Relaxed structures: Im-3m Cr(100) on Cmcm HfSi2(010)

8 cells of Cr(100) on 5 of HfSi2(010), with [01-1] along [10-2]; the film is strained by −2.2% and −2.5% in the plane and +2.6% along its normal. The learned potential PET-MAD placed the film on the substrate, for up to three pairs of terminations. DFT then relaxed up to 6 Å on each side of the interface, with the rest of the substrate held and the rest of the film rigid, and the same atoms of each slab alone.

The interface (Cr64Hf20Si40), relaxed in r2SCAN+rVV10:
124
Lattice="-7.2765 3.6495 0 -3.6382 -7.299 0 0 0 38.4" pbc="T T F"
Hf -8.189 -3.652 6.798
Hf -4.551 -3.652 6.798
Hf -8.189 -0.002 6.798
Hf -4.551 -0.002 6.798
Hf -0.913 -0.002 6.798
Si -6.37 -5.476 7.005
Si -2.732 -5.476 7.005
Si -6.37 -1.827 7.005
Si -2.732 -1.827 7.005
Si -6.37 1.823 7.005
Si -4.549 -5.478 8.792
Si -8.187 -1.828 8.792
Si -4.549 -1.828 8.792
Si -0.91 -1.828 8.792
Si -4.549 1.821 8.792
Hf -10.005 -3.652 9.635
Hf -6.367 -3.652 9.635
Hf -2.729 -3.652 9.635
Hf -6.367 -0.003 9.635
Hf -2.729 -0.003 9.635
Si -6.367 -5.474 11.707
Si -2.729 -5.474 11.707
Si -8.186 -3.649 11.709
Si -4.548 -3.65 11.709
Si -6.367 -1.825 11.707
Si -2.729 -1.825 11.707
Si -8.186 0 11.709
Si -4.548 0 11.709
Si -0.91 0 11.709
Si -6.367 1.825 11.707
Hf -4.548 -5.474 13.809
Hf -8.186 -1.825 13.809
Hf -4.548 -1.825 13.809
Hf -0.91 -1.825 13.809
Hf -4.548 1.825 13.809
Si -2.733 -3.651 14.566
Si -10.005 -3.641 14.554
Si -6.363 -3.648 14.565
Si -6.367 -0.008 14.554
Si -2.729 0 14.552
Si -8.184 -3.635 16.111
Si -4.548 -3.65 16.125
Si -8.188 -0.014 16.111
Si -4.539 -0.005 16.11
Si -0.917 0.005 16.11
Hf -6.367 1.825 16.778
Hf -6.372 -5.468 16.887
Hf -2.734 -5.479 16.884
Hf -6.361 -1.82 16.883
Hf -2.723 -1.83 16.887
Si -10.151 -3.719 18.919
Si -6.22 0.069 18.917
Si -8.12 1.68 18.921
Si -4.612 1.969 18.922
Si -4.432 -5.46 18.985
Si -6.367 -3.746 18.969
Si -2.729 -3.552 18.971
Si -4.663 -1.837 18.986
Si -8.184 -1.826 19.276
Si -2.726 -0.002 19.273
Cr -8.904 -3.749 20.974
Cr -0.815 -0.729 20.979
Cr -7.466 0.091 20.973
Cr -4.64 0.719 20.976
Cr -5.58 -5.398 21.076
Cr -2.819 -4.678 21.078
Cr -6.273 -2.63 21.08
Cr -3.512 -1.912 21.075
Cr -8.184 -1.83 22.515
Cr -2.727 -0.005 22.522
Cr -6.365 1.82 22.509
Cr -3.635 -6.395 22.582
Cr -7.279 -4.569 22.583
Cr -4.546 -3.654 22.586
Cr -1.813 -2.74 22.584
Cr -5.457 -0.914 22.582
Cr -9.085 -3.659 24.03
Cr -0.902 -0.908 24.031
Cr -7.284 0 24.03
Cr -4.552 0.898 24.031
Cr -5.465 -5.481 24.052
Cr -2.725 -4.576 24.052
Cr -6.367 -2.733 24.052
Cr -3.627 -1.828 24.052
Cr -3.634 -6.393 25.538
Cr -7.277 -4.569 25.538
Cr -4.546 -3.654 25.541
Cr -1.816 -2.74 25.538
Cr -8.184 -1.83 25.524
Cr -5.458 -0.916 25.538
Cr -2.727 -0.005 25.526
Cr -6.365 1.82 25.524
Cr -5.456 -5.479 27.009
Cr -2.727 -4.567 27.009
Cr -9.094 -3.654 27.009
Cr -6.365 -2.742 27.009
Cr -3.637 -1.83 27.009
Cr -0.908 -0.917 27.009
Cr -7.275 -0.005 27.009
Cr -4.546 0.907 27.009
Cr -3.637 -6.392 28.523
Cr -7.275 -4.567 28.523
Cr -4.546 -3.654 28.523
Cr -1.817 -2.742 28.523
Cr -8.184 -1.83 28.523
Cr -5.456 -0.917 28.523
Cr -2.727 -0.005 28.523
Cr -6.365 1.82 28.523
Cr -5.456 -5.479 30.037
Cr -2.727 -4.567 30.037
Cr -9.094 -3.654 30.037
Cr -6.365 -2.742 30.037
Cr -3.637 -1.83 30.037
Cr -0.908 -0.917 30.037
Cr -7.275 -0.005 30.037
Cr -4.546 0.907 30.037
Cr -3.637 -6.392 31.551
Cr -7.275 -4.567 31.551
Cr -4.546 -3.654 31.551
Cr -1.817 -2.742 31.551
Cr -8.184 -1.83 31.551
Cr -5.456 -0.917 31.551
Cr -2.727 -0.005 31.551
Cr -6.365 1.82 31.551

The strained slab of Im-3m Cr(100) alone (Cr64), relaxed in r2SCAN+rVV10:
64
Lattice="-7.2765 3.6495 0 -3.6382 -7.299 0 0 0 24" pbc="T T F"
Cr -5.455 -5.482 6.777
Cr -2.726 -4.569 6.777
Cr -9.093 -3.657 6.777
Cr -6.365 -2.744 6.777
Cr -3.636 -1.832 6.777
Cr -0.907 -0.92 6.777
Cr -7.274 -0.007 6.777
Cr -4.545 0.905 6.777
Cr -3.636 -6.394 8.267
Cr -7.274 -4.569 8.267
Cr -4.546 -3.657 8.267
Cr -1.817 -2.744 8.267
Cr -8.184 -1.832 8.267
Cr -5.455 -0.92 8.267
Cr -2.726 -0.007 8.267
Cr -6.365 1.817 8.267
Cr -5.455 -5.482 9.774
Cr -2.726 -4.569 9.774
Cr -9.093 -3.657 9.774
Cr -6.365 -2.744 9.774
Cr -3.636 -1.832 9.774
Cr -0.907 -0.92 9.774
Cr -7.274 -0.007 9.774
Cr -4.546 0.905 9.774
Cr -3.636 -6.394 11.267
Cr -7.274 -4.569 11.267
Cr -4.546 -3.657 11.267
Cr -1.817 -2.744 11.267
Cr -8.184 -1.832 11.267
Cr -5.455 -0.92 11.267
Cr -2.726 -0.007 11.267
Cr -6.365 1.817 11.267
Cr -5.455 -5.482 12.757
Cr -2.726 -4.569 12.757
Cr -9.093 -3.657 12.757
Cr -6.365 -2.744 12.757
Cr -3.636 -1.832 12.757
Cr -0.907 -0.92 12.757
Cr -7.274 -0.007 12.757
Cr -4.546 0.905 12.757
Cr -3.636 -6.394 14.271
Cr -7.274 -4.569 14.271
Cr -4.546 -3.657 14.271
Cr -1.817 -2.744 14.271
Cr -8.184 -1.832 14.271
Cr -5.455 -0.92 14.271
Cr -2.726 -0.007 14.271
Cr -6.365 1.817 14.271
Cr -5.455 -5.482 15.785
Cr -2.726 -4.569 15.785
Cr -9.093 -3.657 15.785
Cr -6.365 -2.744 15.785
Cr -3.636 -1.832 15.785
Cr -0.907 -0.92 15.785
Cr -7.274 -0.007 15.785
Cr -4.546 0.905 15.785
Cr -3.636 -6.394 17.299
Cr -7.274 -4.569 17.299
Cr -4.546 -3.657 17.299
Cr -1.817 -2.744 17.299
Cr -8.184 -1.832 17.299
Cr -5.455 -0.92 17.299
Cr -2.726 -0.007 17.299
Cr -6.365 1.817 17.299

The interface (Cr64Hf20Si40), relaxed in r2SCAN+rVV10:
124
Lattice="-7.2765 3.6495 0 -3.6382 -7.299 0 0 0 40.32" pbc="T T F"
Si -4.549 -5.474 7.417
Si -8.187 -1.825 7.417
Si -4.549 -1.825 7.417
Si -0.911 -1.825 7.417
Si -4.549 1.825 7.417
Hf -10.008 -3.65 8.12
Hf -6.369 -3.65 8.12
Hf -2.731 -3.65 8.12
Hf -6.369 0 8.12
Hf -2.731 0 8.12
Si -6.368 -5.472 10.188
Si -2.73 -5.472 10.188
Si -8.19 -3.647 10.193
Si -4.551 -3.647 10.193
Si -6.368 -1.822 10.188
Si -2.73 -1.822 10.188
Si -8.19 0.003 10.193
Si -4.551 0.003 10.193
Si -0.913 0.003 10.193
Si -6.368 1.827 10.188
Hf -4.548 -5.474 12.303
Hf -8.186 -1.825 12.303
Hf -4.548 -1.825 12.303
Hf -0.91 -1.825 12.303
Hf -4.548 1.825 12.303
Si -10.005 -3.649 13.062
Si -6.367 -3.649 13.062
Si -2.729 -3.65 13.062
Si -6.367 0 13.062
Si -2.729 0 13.062
Si -8.186 -3.649 14.614
Si -4.548 -3.65 14.614
Si -8.186 0 14.614
Si -4.548 0 14.614
Si -0.91 0 14.614
Hf -6.367 -5.474 15.372
Hf -2.729 -5.474 15.372
Hf -6.367 -1.825 15.372
Hf -2.729 -1.825 15.372
Hf -6.367 1.825 15.372
Si -4.532 -5.442 17.497
Si -2.751 -3.655 17.483
Si -10.008 -3.649 17.511
Si -6.4 -3.632 17.493
Si -8.181 -1.848 17.486
Si -4.549 -1.824 17.512
Si -0.917 -1.803 17.48
Si -6.345 0.005 17.48
Si -2.698 -0.017 17.485
Si -4.566 1.794 17.49
Hf -8.183 0.004 19.458
Hf -8.239 -3.748 19.597
Hf -4.642 -3.595 19.603
Hf -4.448 -0.041 19.593
Hf -0.878 0.077 19.589
Si -6.364 -5.469 20.102
Si -2.731 -2.337 20.879
Si -9.441 -1.832 20.906
Si -6.344 -1.245 20.917
Si -6.904 1.849 20.899
Cr -8.177 0.019 22.322
Cr -3.732 -4.493 22.364
Cr -9.997 -3.636 22.351
Cr -7.315 -2.829 22.363
Cr -4.534 -1.809 22.353
Cr -1.766 -0.788 22.373
Cr -5.334 0.885 22.367
Cr -6.352 -5.454 22.47
Cr -2.711 -2.702 23.776
Cr -9.102 -1.801 23.772
Cr -6.362 -0.911 23.773
Cr -7.249 1.836 23.774
Cr -4.53 -6.356 23.872
Cr -8.181 -4.556 23.872
Cr -5.458 -3.625 23.872
Cr -3.615 0.011 23.874
Cr -3.624 -4.536 25.319
Cr -9.994 -3.632 25.317
Cr -7.274 -2.716 25.318
Cr -4.537 -1.807 25.317
Cr -1.8 -0.898 25.32
Cr -8.175 0.018 25.289
Cr -5.45 0.922 25.319
Cr -6.356 -5.456 25.363
Cr -4.534 -6.37 26.815
Cr -8.179 -4.543 26.814
Cr -5.446 -3.628 26.814
Cr -2.715 -2.72 26.79
Cr -9.084 -1.804 26.789
Cr -6.359 -0.894 26.789
Cr -3.629 0.014 26.815
Cr -7.267 1.839 26.79
Cr -6.357 -5.457 28.277
Cr -3.628 -4.544 28.277
Cr -9.995 -3.632 28.277
Cr -7.266 -2.719 28.277
Cr -4.537 -1.807 28.277
Cr -1.809 -0.895 28.277
Cr -8.176 0.018 28.277
Cr -5.447 0.93 28.277
Cr -4.537 -6.369 29.791
Cr -8.176 -4.544 29.791
Cr -5.447 -3.632 29.791
Cr -2.718 -2.719 29.791
Cr -9.085 -1.807 29.791
Cr -6.357 -0.895 29.791
Cr -3.628 0.018 29.791
Cr -7.266 1.842 29.791
Cr -6.357 -5.457 31.305
Cr -3.628 -4.544 31.305
Cr -9.995 -3.632 31.305
Cr -7.266 -2.719 31.305
Cr -4.537 -1.807 31.305
Cr -1.809 -0.895 31.305
Cr -8.176 0.018 31.305
Cr -5.447 0.93 31.305
Cr -4.537 -6.369 32.819
Cr -8.176 -4.544 32.819
Cr -5.447 -3.632 32.819
Cr -2.718 -2.719 32.819
Cr -9.085 -1.807 32.819
Cr -6.357 -0.895 32.819
Cr -3.628 0.018 32.819
Cr -7.266 1.842 32.819

The interface (Cr64Hf20Si40), relaxed in r2SCAN+rVV10:
124
Lattice="-7.2765 3.6495 0 -3.6382 -7.299 0 0 0 38.4" pbc="T T F"
Si -6.371 -5.476 6.636
Si -2.732 -5.476 6.636
Si -8.186 -3.646 6.645
Si -4.547 -3.646 6.645
Si -6.371 -1.827 6.636
Si -2.732 -1.827 6.636
Si -8.186 0.003 6.645
Si -4.547 0.003 6.645
Si -0.909 0.003 6.645
Si -6.371 1.823 6.636
Hf -4.549 -5.476 8.791
Hf -8.187 -1.827 8.791
Hf -4.549 -1.827 8.791
Hf -0.911 -1.827 8.791
Hf -4.549 1.823 8.791
Si -10.006 -3.651 9.451
Si -6.367 -3.651 9.451
Si -2.729 -3.651 9.451
Si -6.367 -0.002 9.451
Si -2.729 -0.002 9.451
Si -8.186 -3.649 11.028
Si -4.548 -3.65 11.028
Si -8.186 0 11.028
Si -4.548 0 11.028
Si -0.91 0 11.028
Hf -6.367 -5.474 11.787
Hf -2.729 -5.474 11.787
Hf -6.367 -1.825 11.787
Hf -2.729 -1.825 11.787
Hf -6.367 1.825 11.787
Si -4.548 -5.474 13.889
Si -10.005 -3.649 13.887
Si -6.367 -3.649 13.887
Si -2.729 -3.65 13.887
Si -8.186 -1.825 13.889
Si -4.548 -1.825 13.889
Si -0.91 -1.825 13.889
Si -6.367 0 13.887
Si -2.729 0 13.887
Si -4.548 1.825 13.889
Hf -8.197 -3.669 15.953
Hf -4.548 -3.649 15.991
Hf -8.175 0.02 15.953
Hf -4.566 -0.024 15.998
Hf -0.892 0.024 15.998
Si -6.4 -5.483 16.794
Si -2.696 -1.816 16.795
Si -6.367 1.825 16.778
Si -6.467 -1.861 16.887
Si -9.905 -1.788 16.887
Si -4.562 -5.404 18.361
Si -4.534 -1.896 18.362
Si -8.129 1.822 18.397
Si -4.605 1.827 18.397
Hf -6.469 -3.668 18.9
Hf -2.626 -3.632 18.9
Hf -10.041 -3.547 18.895
Hf -6.331 -0.102 18.895
Hf -2.729 0 18.925
Si -8.185 -1.825 19.905
Cr -5.365 -5.447 20.986
Cr -3.728 -1.854 20.988
Cr -0.878 -0.995 20.994
Cr -4.578 0.994 20.994
Cr -2.756 -4.647 21.362
Cr -9.011 -3.674 21.355
Cr -6.337 -2.652 21.361
Cr -7.36 0.023 21.355
Cr -2.728 -0.001 22.467
Cr -3.645 -6.435 22.647
Cr -7.229 -4.571 22.644
Cr -1.865 -2.729 22.645
Cr -5.449 -0.865 22.647
Cr -4.547 -3.65 22.695
Cr -8.185 -1.825 22.722
Cr -6.366 1.824 22.686
Cr -5.451 -5.489 24.121
Cr -3.643 -1.811 24.121
Cr -0.922 -0.919 24.12
Cr -4.533 0.917 24.12
Cr -2.736 -4.57 24.192
Cr -9.087 -3.658 24.19
Cr -6.358 -2.731 24.192
Cr -7.283 0.007 24.19
Cr -3.643 -6.395 25.637
Cr -7.269 -4.569 25.637
Cr -4.547 -3.65 25.645
Cr -1.825 -2.732 25.637
Cr -5.45 -0.906 25.637
Cr -2.728 -0.001 25.609
Cr -6.366 1.824 25.643
Cr -8.185 -1.826 25.654
Cr -5.456 -5.475 27.116
Cr -2.728 -4.563 27.116
Cr -9.095 -3.651 27.116
Cr -6.366 -2.738 27.116
Cr -3.637 -1.826 27.116
Cr -0.908 -0.913 27.116
Cr -7.275 -0.001 27.116
Cr -4.547 0.911 27.116
Cr -3.637 -6.388 28.63
Cr -7.275 -4.563 28.63
Cr -4.547 -3.651 28.63
Cr -1.818 -2.738 28.63
Cr -8.185 -1.826 28.63
Cr -5.456 -0.913 28.63
Cr -2.728 -0.001 28.63
Cr -6.366 1.824 28.63
Cr -5.456 -5.475 30.143
Cr -2.728 -4.563 30.143
Cr -9.095 -3.651 30.143
Cr -6.366 -2.738 30.143
Cr -3.637 -1.826 30.143
Cr -0.908 -0.913 30.143
Cr -7.275 -0.001 30.143
Cr -4.547 0.911 30.143
Cr -3.637 -6.388 31.657
Cr -7.275 -4.563 31.657
Cr -4.547 -3.651 31.657
Cr -1.818 -2.738 31.657
Cr -8.185 -1.826 31.657
Cr -5.456 -0.913 31.657
Cr -2.728 -0.001 31.657
Cr -6.366 1.824 31.657
